Relaxed structures from a DFT study of Cu(iPr-amd) adsorbed on Cu(111)

They can include metastable forms and reference structures, such as a clean host or a free molecule. Learned potentials proposed many of the starting structures, and made any amorphous part.

A slab (C8Cu101H17N2), relaxed in rev-vdW-DF2 with the first 50 atoms held:
128
Lattice="12.7551 0 0 -6.3776 11.0463 0 0 0 25" pbc="T T F"
Cu 1.275 0.736 6
Cu 3.826 0.736 6
Cu 6.378 0.736 6
Cu 8.929 0.736 6
Cu 11.48 0.736 6
Cu 0 2.946 6
Cu 2.551 2.946 6
Cu 5.102 2.946 6
Cu 7.653 2.946 6
Cu 10.204 2.946 6
Cu -1.276 5.155 6
Cu 1.275 5.155 6
Cu 3.826 5.155 6
Cu 6.378 5.155 6
Cu 8.929 5.155 6
Cu -2.551 7.364 6
Cu 0 7.364 6
Cu 2.551 7.364 6
Cu 5.102 7.364 6
Cu 7.653 7.364 6
Cu -3.827 9.573 6
Cu -1.276 9.573 6
Cu 1.275 9.573 6
Cu 3.826 9.573 6
Cu 6.378 9.573 6
Cu 0 0 8.083
Cu 2.551 0 8.083
Cu 5.102 0 8.083
Cu 7.653 0 8.083
Cu 10.204 0 8.083
Cu -1.276 2.209 8.083
Cu 1.276 2.209 8.083
Cu 3.826 2.209 8.083
Cu 6.378 2.209 8.083
Cu 8.929 2.209 8.083
Cu -2.551 4.418 8.083
Cu 0 4.418 8.083
Cu 2.551 4.418 8.083
Cu 5.102 4.418 8.083
Cu 7.653 4.418 8.083
Cu -3.827 6.628 8.083
Cu -1.276 6.628 8.083
Cu 1.275 6.628 8.083
Cu 3.826 6.628 8.083
Cu 6.378 6.628 8.083
Cu -5.102 8.837 8.083
Cu -2.551 8.837 8.083
Cu 0 8.837 8.083
Cu 2.551 8.837 8.083
Cu 5.102 8.837 8.083
Cu -0.015 1.475 10.131
Cu 2.559 1.478 10.123
Cu 5.114 1.482 10.139
Cu 10.2 1.472 10.149
Cu 3.824 3.68 10.143
Cu 6.385 3.688 10.141
Cu 2.539 5.887 10.149
Cu 5.099 5.882 10.129
Cu -1.283 8.102 10.147
Cu 1.262 8.104 10.148
Cu 3.809 8.111 10.131
Cu -2.546 10.313 10.128
Cu 0.001 10.316 10.149
Cu 2.547 10.321 10.149
Cu 7.654 1.481 10.153
Cu -1.276 3.673 10.171
Cu 1.26 3.672 10.167
Cu 8.926 3.693 10.156
Cu -2.553 5.889 10.154
Cu -0.008 5.888 10.156
Cu 7.648 5.933 10.203
Cu -3.847 8.089 10.175
Cu 6.385 8.112 10.205
Cu -5.12 10.295 10.155
Cu 5.122 10.293 10.192
Cu 1.314 0.772 12.12
Cu 5.007 7.319 12.115
Cu 6.378 0.745 12.217
Cu 8.91 0.745 12.221
Cu 3.85 0.754 12.178
Cu 11.438 0.757 12.229
Cu 2.553 2.952 12.209
Cu 5.102 2.953 12.21
Cu 7.644 2.957 12.22
Cu 10.183 2.955 12.229
Cu -1.283 5.144 12.227
Cu 1.252 5.139 12.223
Cu 3.797 5.133 12.205
Cu 6.36 5.147 12.195
Cu 8.92 5.17 12.23
Cu -2.541 7.362 12.211
Cu -0.015 7.36 12.219
Cu 2.505 7.356 12.209
Cu -3.77 9.61 12.151
Cu -1.265 9.577 12.211
Cu 1.26 9.577 12.219
Cu 3.784 9.579 12.204
Cu -0.013 2.905 12.286
Cu 7.651 7.397 12.416
Cu 6.349 9.562 12.377
Cu 0.112 0.323 14.102
H 5.165 7.381 14.054
N 6.955 8.459 14.083
C 5.869 7.747 14.842
H 2.988 1.459 14.867
H 6.935 5.847 14.943
C -4.899 9.088 14.967
H -2.404 11.032 15.005
H -3.748 7.277 15.117
H 4.684 9.545 15.174
N -5.061 10.352 15.247
H -2.814 8.758 15.436
C 3.346 0.691 15.572
C 6.327 6.496 15.594
C -3.788 8.267 15.583
C 5.049 8.671 15.739
H 5.444 5.922 15.916
H 4.175 8.125 16.125
C -4.214 11.039 16.243
H 3.977 1.183 16.327
H 0.886 1.748 16.3
H 6.91 6.742 16.494
H 5.632 9.033 16.6
H -3.936 8.145 16.669
C 1.286 0.992 16.997
H -3.83 10.298 16.964
H 0.439 0.489 17.485
H 1.875 1.514 17.765

A slab (C8Cu101H17N2), relaxed in rev-vdW-DF2 with the first 50 atoms held:
128
Lattice="12.7551 0 0 -6.3776 11.0463 0 0 0 25" pbc="T T F"
Cu 1.275 0.736 6
Cu 3.826 0.736 6
Cu 6.378 0.736 6
Cu 8.929 0.736 6
Cu 11.48 0.736 6
Cu 0 2.946 6
Cu 2.551 2.946 6
Cu 5.102 2.946 6
Cu 7.653 2.946 6
Cu 10.204 2.946 6
Cu -1.276 5.155 6
Cu 1.275 5.155 6
Cu 3.826 5.155 6
Cu 6.378 5.155 6
Cu 8.929 5.155 6
Cu -2.551 7.364 6
Cu 0 7.364 6
Cu 2.551 7.364 6
Cu 5.102 7.364 6
Cu 7.653 7.364 6
Cu -3.827 9.573 6
Cu -1.276 9.573 6
Cu 1.275 9.573 6
Cu 3.826 9.573 6
Cu 6.378 9.573 6
Cu 0 0 8.083
Cu 2.551 0 8.083
Cu 5.102 0 8.083
Cu 7.653 0 8.083
Cu 10.204 0 8.083
Cu -1.276 2.209 8.083
Cu 1.276 2.209 8.083
Cu 3.826 2.209 8.083
Cu 6.378 2.209 8.083
Cu 8.929 2.209 8.083
Cu -2.551 4.418 8.083
Cu 0 4.418 8.083
Cu 2.551 4.418 8.083
Cu 5.102 4.418 8.083
Cu 7.653 4.418 8.083
Cu -3.827 6.628 8.083
Cu -1.276 6.628 8.083
Cu 1.275 6.628 8.083
Cu 3.826 6.628 8.083
Cu 6.378 6.628 8.083
Cu -5.102 8.837 8.083
Cu -2.551 8.837 8.083
Cu 0 8.837 8.083
Cu 2.551 8.837 8.083
Cu 5.102 8.837 8.083
Cu 0.01 1.476 10.132
Cu 2.551 1.476 10.15
Cu 5.091 1.479 10.146
Cu 7.639 1.482 10.131
Cu 1.272 3.688 10.148
Cu -2.558 5.883 10.146
Cu -0.002 5.888 10.14
Cu 2.551 5.895 10.147
Cu -3.831 8.101 10.147
Cu -1.277 8.1 10.146
Cu 1.276 8.102 10.148
Cu 2.551 10.307 10.13
Cu 5.102 10.308 10.131
Cu 10.205 1.5 10.18
Cu -1.303 3.657 10.202
Cu 3.823 3.689 10.151
Cu 6.376 3.689 10.15
Cu 8.957 3.655 10.214
Cu 5.099 5.897 10.152
Cu 7.653 5.885 10.15
Cu 3.825 8.106 10.156
Cu 6.373 8.105 10.159
Cu -5.109 10.309 10.159
Cu -2.555 10.309 10.154
Cu -0.002 10.31 10.151
Cu 8.843 0.742 12.128
Cu 1.296 0.738 12.216
Cu 3.818 0.738 12.218
Cu 6.34 0.738 12.201
Cu 11.543 0.735 12.154
Cu 0.019 2.939 12.198
Cu 2.552 2.954 12.218
Cu 5.086 2.955 12.218
Cu 7.618 2.954 12.213
Cu -1.269 5.168 12.162
Cu 1.277 5.163 12.207
Cu 3.82 5.164 12.219
Cu 6.365 5.163 12.219
Cu 8.914 5.152 12.202
Cu -2.558 7.369 12.199
Cu -0.002 7.371 12.211
Cu 2.548 7.372 12.212
Cu 5.095 7.369 12.221
Cu 7.645 7.366 12.216
Cu -3.833 9.57 12.219
Cu -1.285 9.569 12.217
Cu 1.265 9.569 12.209
Cu 3.833 9.589 12.228
Cu 6.369 9.576 12.246
Cu 10.181 2.862 12.692
Cu 10.164 0.254 14.007
H -1.388 4.766 14.078
N 10.199 3.198 14.687
H 6.723 0.558 14.806
H 9.138 5.693 14.941
H 1.985 9.66 15.026
C -1.833 4.438 15.052
H -2.109 6.569 15.271
N 9.327 1.171 15.437
H 0.011 3.38 15.477
C -2.668 5.647 15.499
C 9.565 2.476 15.625
C 6.911 0.812 15.864
C -0.61 4.168 15.931
H 6.73 1.89 15.985
H 0 5.081 16.013
C 2.186 9.971 16.066
C 8.343 0.426 16.241
H 3.219 9.686 16.319
H 6.18 0.265 16.48
H -2.894 5.653 16.573
H 8.263 3.83 16.68
H 1.503 9.407 16.719
C 9.092 3.141 16.904
H -0.879 3.847 16.948
H 8.5 0.644 17.314
H 9.892 3.73 17.359
H 8.745 2.42 17.648

A slab (C8Cu101H17N2), relaxed in rev-vdW-DF2 with the first 50 atoms held:
128
Lattice="12.7551 0 0 -6.3776 11.0463 0 0 0 25" pbc="T T F"
Cu 1.275 0.736 6
Cu 3.826 0.736 6
Cu 6.378 0.736 6
Cu 8.929 0.736 6
Cu 11.48 0.736 6
Cu 0 2.946 6
Cu 2.551 2.946 6
Cu 5.102 2.946 6
Cu 7.653 2.946 6
Cu 10.204 2.946 6
Cu -1.276 5.155 6
Cu 1.275 5.155 6
Cu 3.826 5.155 6
Cu 6.378 5.155 6
Cu 8.929 5.155 6
Cu -2.551 7.364 6
Cu 0 7.364 6
Cu 2.551 7.364 6
Cu 5.102 7.364 6
Cu 7.653 7.364 6
Cu -3.827 9.573 6
Cu -1.276 9.573 6
Cu 1.275 9.573 6
Cu 3.826 9.573 6
Cu 6.378 9.573 6
Cu 0 0 8.083
Cu 2.551 0 8.083
Cu 5.102 0 8.083
Cu 7.653 0 8.083
Cu 10.204 0 8.083
Cu -1.276 2.209 8.083
Cu 1.276 2.209 8.083
Cu 3.826 2.209 8.083
Cu 6.378 2.209 8.083
Cu 8.929 2.209 8.083
Cu -2.551 4.418 8.083
Cu 0 4.418 8.083
Cu 2.551 4.418 8.083
Cu 5.102 4.418 8.083
Cu 7.653 4.418 8.083
Cu -3.827 6.628 8.083
Cu -1.276 6.628 8.083
Cu 1.275 6.628 8.083
Cu 3.826 6.628 8.083
Cu 6.378 6.628 8.083
Cu -5.102 8.837 8.083
Cu -2.551 8.837 8.083
Cu 0 8.837 8.083
Cu 2.551 8.837 8.083
Cu 5.102 8.837 8.083
Cu -0.004 1.464 10.129
Cu 2.543 1.464 10.124
Cu 10.203 1.474 10.145
Cu 3.83 3.693 10.132
Cu -3.832 8.093 10.145
Cu -1.289 8.109 10.129
Cu 1.286 8.11 10.133
Cu 3.829 8.098 10.146
Cu -5.107 10.295 10.143
Cu -2.558 10.313 10.144
Cu 2.554 10.318 10.148
Cu 5.101 10.304 10.147
Cu 5.095 1.492 10.167
Cu 7.649 1.479 10.154
Cu -1.283 3.702 10.173
Cu 1.262 3.708 10.154
Cu 6.364 3.687 10.169
Cu 8.921 3.685 10.152
Cu -2.519 5.876 10.201
Cu -0.002 5.881 10.204
Cu 2.521 5.882 10.194
Cu 5.094 5.895 10.15
Cu 7.654 5.889 10.154
Cu 6.377 8.095 10.153
Cu -0.004 10.323 10.151
Cu -0.011 2.873 12.148
Cu 2.545 2.897 12.117
Cu -0.005 7.472 12.121
Cu 1.264 0.706 12.19
Cu 3.818 0.732 12.206
Cu 11.464 0.723 12.21
Cu 6.362 0.764 12.223
Cu 8.918 0.75 12.219
Cu 10.179 2.934 12.2
Cu 7.633 2.956 12.225
Cu 3.844 5.178 12.235
Cu 6.38 5.166 12.228
Cu 8.929 5.155 12.226
Cu -2.562 7.381 12.199
Cu 2.562 7.403 12.202
Cu 5.102 7.377 12.216
Cu 7.652 7.365 12.221
Cu -3.836 9.569 12.215
Cu -1.293 9.609 12.21
Cu 1.279 9.619 12.21
Cu 3.823 9.586 12.216
Cu 6.37 9.569 12.219
Cu 5.061 2.978 12.284
Cu -1.267 5.131 12.402
Cu 1.263 5.202 12.38
Cu 2.739 4.155 14.105
N -0.001 5.197 14.071
H -0.095 7.283 14.081
H 2.41 1.101 14.751
C 0.068 4.073 14.919
C -0.09 6.477 14.856
H -2.265 6.475 15.013
H -1.35 2.469 15.126
H -2.075 4.088 15.124
H 2.064 6.646 15.128
N 1.232 3.546 15.189
C -1.218 3.506 15.478
C -1.385 6.661 15.649
C 1.141 6.73 15.725
C 2.533 1.532 15.757
H 3.472 2.111 15.764
H -1.441 7.699 16.01
H 0.432 1.8 16.081
C 1.348 2.413 16.131
H 1.095 7.748 16.141
H 2.633 0.705 16.475
H -1.432 6 16.528
H -1.218 3.485 16.579
H 1.203 6.02 16.564
C 1.505 2.97 17.55
H 2.42 3.58 17.615
H 0.653 3.602 17.839
H 1.587 2.148 18.275

A slab (C8Cu101H17N2), relaxed in rev-vdW-DF2 with the first 50 atoms held:
128
Lattice="12.7551 0 0 -6.3776 11.0463 0 0 0 25" pbc="T T F"
Cu 1.275 0.736 6
Cu 3.826 0.736 6
Cu 6.378 0.736 6
Cu 8.929 0.736 6
Cu 11.48 0.736 6
Cu 0 2.946 6
Cu 2.551 2.946 6
Cu 5.102 2.946 6
Cu 7.653 2.946 6
Cu 10.204 2.946 6
Cu -1.276 5.155 6
Cu 1.275 5.155 6
Cu 3.826 5.155 6
Cu 6.378 5.155 6
Cu 8.929 5.155 6
Cu -2.551 7.364 6
Cu 0 7.364 6
Cu 2.551 7.364 6
Cu 5.102 7.364 6
Cu 7.653 7.364 6
Cu -3.827 9.573 6
Cu -1.276 9.573 6
Cu 1.275 9.573 6
Cu 3.826 9.573 6
Cu 6.378 9.573 6
Cu 0 0 8.083
Cu 2.551 0 8.083
Cu 5.102 0 8.083
Cu 7.653 0 8.083
Cu 10.204 0 8.083
Cu -1.276 2.209 8.083
Cu 1.276 2.209 8.083
Cu 3.826 2.209 8.083
Cu 6.378 2.209 8.083
Cu 8.929 2.209 8.083
Cu -2.551 4.418 8.083
Cu 0 4.418 8.083
Cu 2.551 4.418 8.083
Cu 5.102 4.418 8.083
Cu 7.653 4.418 8.083
Cu -3.827 6.628 8.083
Cu -1.276 6.628 8.083
Cu 1.275 6.628 8.083
Cu 3.826 6.628 8.083
Cu 6.378 6.628 8.083
Cu -5.102 8.837 8.083
Cu -2.551 8.837 8.083
Cu 0 8.837 8.083
Cu 2.551 8.837 8.083
Cu 5.102 8.837 8.083
Cu -0.009 1.466 10.131
Cu 2.552 1.47 10.148
Cu 7.65 1.452 10.122
Cu 1.277 3.688 10.134
Cu 6.366 3.688 10.125
Cu 2.552 5.896 10.146
Cu 7.632 5.902 10.12
Cu -3.827 8.097 10.146
Cu -1.265 8.102 10.145
Cu 1.278 8.095 10.149
Cu 6.364 8.11 10.147
Cu -5.104 10.305 10.146
Cu 5.09 10.322 10.147
Cu 5.104 1.476 10.161
Cu 10.194 1.524 10.215
Cu -1.304 3.693 10.221
Cu 3.833 3.685 10.156
Cu 8.939 3.678 10.156
Cu -2.525 5.887 10.164
Cu -0.024 5.873 10.2
Cu 5.104 5.892 10.163
Cu 3.822 8.107 10.152
Cu -2.55 10.308 10.151
Cu 0.002 10.303 10.151
Cu 2.554 10.315 10.152
Cu 0.057 2.906 12.125
Cu 7.594 2.867 12.121
Cu 8.9 5.242 12.102
Cu 1.284 0.717 12.204
Cu 3.825 0.73 12.22
Cu 6.366 0.706 12.216
Cu 8.927 0.743 12.229
Cu 11.463 0.75 12.207
Cu 2.576 2.939 12.206
Cu 5.102 2.942 12.244
Cu 1.306 5.155 12.202
Cu 3.834 5.159 12.224
Cu -2.538 7.391 12.192
Cu 0.009 7.374 12.222
Cu 2.554 7.368 12.22
Cu 5.097 7.365 12.218
Cu 7.629 7.393 12.19
Cu -3.828 9.577 12.213
Cu -1.276 9.57 12.219
Cu 1.281 9.572 12.216
Cu 3.823 9.58 12.221
Cu 6.362 9.588 12.214
Cu 6.375 5.129 12.259
Cu -1.235 5.155 12.417
Cu 10.111 3.042 12.524
H -0.447 2.567 14.038
Cu 7.958 4.167 14.008
N -1.753 4.174 14.191
H 0.987 4.568 14.75
H 7.271 7.1 14.804
C -0.766 3.254 14.86
C -2.36 5.054 15.091
H -3.877 7.801 15.099
N 9.098 5.058 15.263
H 10.402 1.878 15.426
C 0.534 3.831 15.434
H -0.51 6.127 15.369
H 1.254 3.005 15.544
C 8.033 7.286 15.581
C -1.487 6.037 15.849
C 11.276 2.367 15.881
H -1.952 7.031 15.852
H 6.502 5.023 16.043
H -0.794 1.589 16.25
C 8.451 5.968 16.234
H 7.595 7.963 16.33
H 0.402 4.292 16.423
H 10.931 2.955 16.748
C 7.244 5.244 16.83
H -1.342 5.734 16.899
H 9.159 6.179 17.052
H 7.542 4.296 17.299
H 6.756 5.875 17.587
